Relaxed point defects in SrSc2O4 (Cmcm)

Each is one defect in a periodic cell, named by the atoms that it adds and removes. Nearby atoms may have rearranged, and its site needn't be the most stable one. Unless it was free, the lattice is the bulk crystal's, which may come from another functional.

One interstitial H atom (HO40Sc20Sr10, charge +1), loosely relaxed in r2SCAN:
71
Lattice="-7.9484 -5.2235 0 7.9484 -5.2235 0 0 0 10.5997" pbc="T T T"
O -6.374 -5.215 0.012
O -3.174 -5.23 -0.001
O 3.19 -5.226 0.016
Sc 0.027 -9 0.589
Sc -4.76 -3.809 0.75
Sc -1.579 -3.85 0.717
Sc 4.775 -3.815 0.721
Sc 1.595 -3.807 0.751
O -1.567 -7.716 1.093
O 1.581 -7.708 1.103
O -3.179 -2.49 1.105
O 0.004 -2.479 1.108
O 3.186 -2.475 1.124
O -0.216 -9.698 2.649
O -4.81 -4.564 2.649
O 1.602 -4.554 2.649
O 4.929 -4.554 2.649
O -1.586 -4.523 2.649
H -1.172 -9.428 2.65
Sr -3.169 -6.388 2.651
Sr 0.001 -6.4 2.652
Sr 3.195 -6.362 2.652
Sr -1.613 -1.349 2.652
Sr 1.56 -1.154 2.651
O -1.568 -7.717 4.207
O 1.581 -7.71 4.197
O -3.179 -2.492 4.194
O 0.004 -2.481 4.191
O 3.187 -2.476 4.176
Sc 1.595 -3.808 4.549
Sc -1.579 -3.85 4.583
Sc -4.76 -3.81 4.55
Sc 4.774 -3.816 4.579
Sc 0.027 -9.001 4.711
O -6.374 -5.214 5.287
O -3.174 -5.23 5.3
O 0.005 -5.224 5.307
O 3.19 -5.225 5.286
O 6.374 -5.212 5.348
Sc -4.771 -6.636 6.047
Sc -1.597 -6.617 6.059
Sc 1.619 -6.61 6.053
Sc 4.783 -6.636 6.053
Sc 0 -1.42 6.058
O -3.177 -7.966 6.408
O 0.01 -7.956 6.449
O 3.183 -7.97 6.405
O -1.585 -2.753 6.413
O 1.6 -2.749 6.406
Sr -1.597 -9.305 7.95
Sr 1.612 -9.279 7.949
O 1.603 -5.885 7.95
O 4.758 -5.904 7.95
Sr -3.175 -4.048 7.948
Sr 0.009 -4.048 7.949
Sr 3.186 -4.038 7.95
O 0.019 -0.671 7.95
O -4.76 -5.9 7.95
O -1.586 -5.886 7.95
O -3.176 -7.968 9.491
O 0.011 -7.958 9.45
O 3.183 -7.972 9.494
O -1.585 -2.754 9.486
O 1.599 -2.75 9.493
Sc -1.597 -6.619 9.84
Sc 1.62 -6.61 9.845
Sc 4.783 -6.637 9.845
Sc 0 -1.421 9.84
Sc -4.771 -6.638 9.852
O 0.005 -5.225 10.594
O 6.374 -5.212 10.553

One interstitial H atom (HO80Sc40Sr20, charge -1), relaxed in r2SCAN:
141
Lattice="-11.1277 -5.2235 0 -6.3587 0 10.5997 -9.5381 10.4471 0" pbc="T T T"
O -11.13 0.008 -0.001
O -4.787 0.01 0.005
Sc -11.152 -3.8 0.711
Sc -15.879 1.385 0.743
Sc -12.712 1.415 0.742
Sc -9.537 1.402 0.743
Sc -6.364 1.399 0.744
Sc -3.191 1.416 0.741
Sc -14.289 6.645 0.713
Sc -11.123 6.645 0.738
Sc -7.96 6.612 0.743
Sc -17.49 6.597 0.762
H -17.481 4.758 0.95
O -9.558 -2.469 1.099
O -6.344 -2.473 1.1
O -12.751 -2.45 1.1
O -17.482 2.584 1.118
O -11.123 2.747 1.11
O -7.952 2.745 1.107
O -14.299 2.756 1.109
O -4.784 2.753 1.105
O -12.693 7.993 1.109
O -9.532 7.986 1.111
Sr -11.132 -1.176 2.638
Sr -7.95 -1.216 2.643
Sr -4.766 -1.173 2.639
O -12.72 0.668 2.647
O -9.537 0.659 2.647
O -6.368 0.66 2.649
Sr -9.549 4.046 2.646
Sr -6.362 4.046 2.644
Sr -19.043 4.108 2.609
Sr -15.931 4.104 2.612
Sr -12.726 4.064 2.64
O -20.666 5.912 2.643
O -14.309 5.907 2.643
O -11.127 5.898 2.646
Sr -11.121 9.29 2.642
Sr -14.307 -1.183 2.653
O -15.885 0.643 2.655
O -3.186 0.682 2.652
O -7.962 5.865 2.651
O -17.489 6.068 2.736
O -15.9 -2.478 4.188
O -12.72 -2.472 4.192
O -9.557 -2.447 4.214
O -11.132 2.75 4.182
O -7.953 2.749 4.181
O -20.659 2.757 4.166
O -17.485 2.767 4.165
O -14.314 2.761 4.175
O -15.88 7.995 4.209
O -12.716 7.984 4.191
Sc -11.125 -3.803 4.549
Sc -19.075 1.421 4.527
Sc -15.895 1.418 4.532
Sc -12.722 1.413 4.545
Sc -9.539 1.406 4.544
Sc -6.364 1.409 4.547
Sc -14.305 6.646 4.548
Sc -11.128 6.641 4.541
Sc -14.308 -3.817 4.559
Sc -17.487 6.657 4.612
O -17.489 0.008 5.289
O -14.31 0.007 5.299
O -11.136 0.013 5.306
O -7.953 0.015 5.3
O -4.766 0.01 5.309
O -22.255 5.228 5.299
O -19.074 5.234 5.302
O -15.895 5.236 5.311
O -12.718 5.23 5.286
O -9.544 5.232 5.289
Sc -15.902 -1.41 6.047
Sc -20.66 3.819 6.024
Sc -17.487 3.819 6.042
Sc -14.311 3.827 6.039
Sc -11.134 3.827 6.039
Sc -7.956 3.828 6.034
Sc -15.894 9.055 6.046
Sc -12.724 -1.411 6.055
Sc -9.548 -1.391 6.058
Sc -12.715 9.046 6.071
O -14.311 -2.747 6.414
O -11.133 -2.743 6.419
O -19.069 2.475 6.392
O -15.899 2.483 6.399
O -12.724 2.486 6.401
O -9.544 2.486 6.4
O -6.368 2.484 6.403
O -17.492 7.729 6.441
O -14.301 7.704 6.42
O -11.124 7.703 6.405
O -19.086 -0.655 7.932
O -15.898 -0.665 7.942
O -12.724 -0.661 7.946
O -6.389 -0.665 7.924
O -9.545 -0.641 7.949
Sr -20.667 1.188 7.944
Sr -17.485 1.174 7.938
Sr -14.312 1.172 7.938
Sr -11.137 1.179 7.939
Sr -7.956 1.191 7.94
O -20.629 4.533 7.91
O -17.477 4.557 7.94
O -14.303 4.562 7.943
O -11.132 4.566 7.939
Sr -15.908 -4.065 7.972
O -23.844 4.549 7.977
Sr -22.241 6.371 7.973
Sr -19.073 6.4 7.955
Sr -15.893 6.406 7.959
Sr -12.717 6.422 7.974
O -14.311 -2.756 9.49
O -17.515 -2.705 9.47
O -22.246 2.481 9.499
O -19.049 2.46 9.48
O -15.891 2.466 9.48
O -12.723 2.464 9.477
O -9.552 2.481 9.476
O -20.649 7.738 9.473
O -17.504 7.697 9.481
O -14.312 7.708 9.5
Sc -19.093 -1.392 9.842
Sc -20.65 3.83 9.83
Sc -17.48 3.815 9.847
Sc -14.305 3.811 9.844
Sc -11.143 3.813 9.84
Sc -15.905 9.06 9.834
Sc -15.899 -1.411 9.852
Sc -12.722 -1.416 9.851
Sc -9.533 -1.39 9.851
Sc -23.841 3.821 9.936
O -25.676 5.312 10.443
O -22.008 5.304 10.434
O -20.664 0 10.585
O -14.314 -0.002 10.595
O -8.007 0.018 10.595
O -19.013 5.227 10.59
O -15.89 5.215 10.586
O -12.717 5.188 10.576
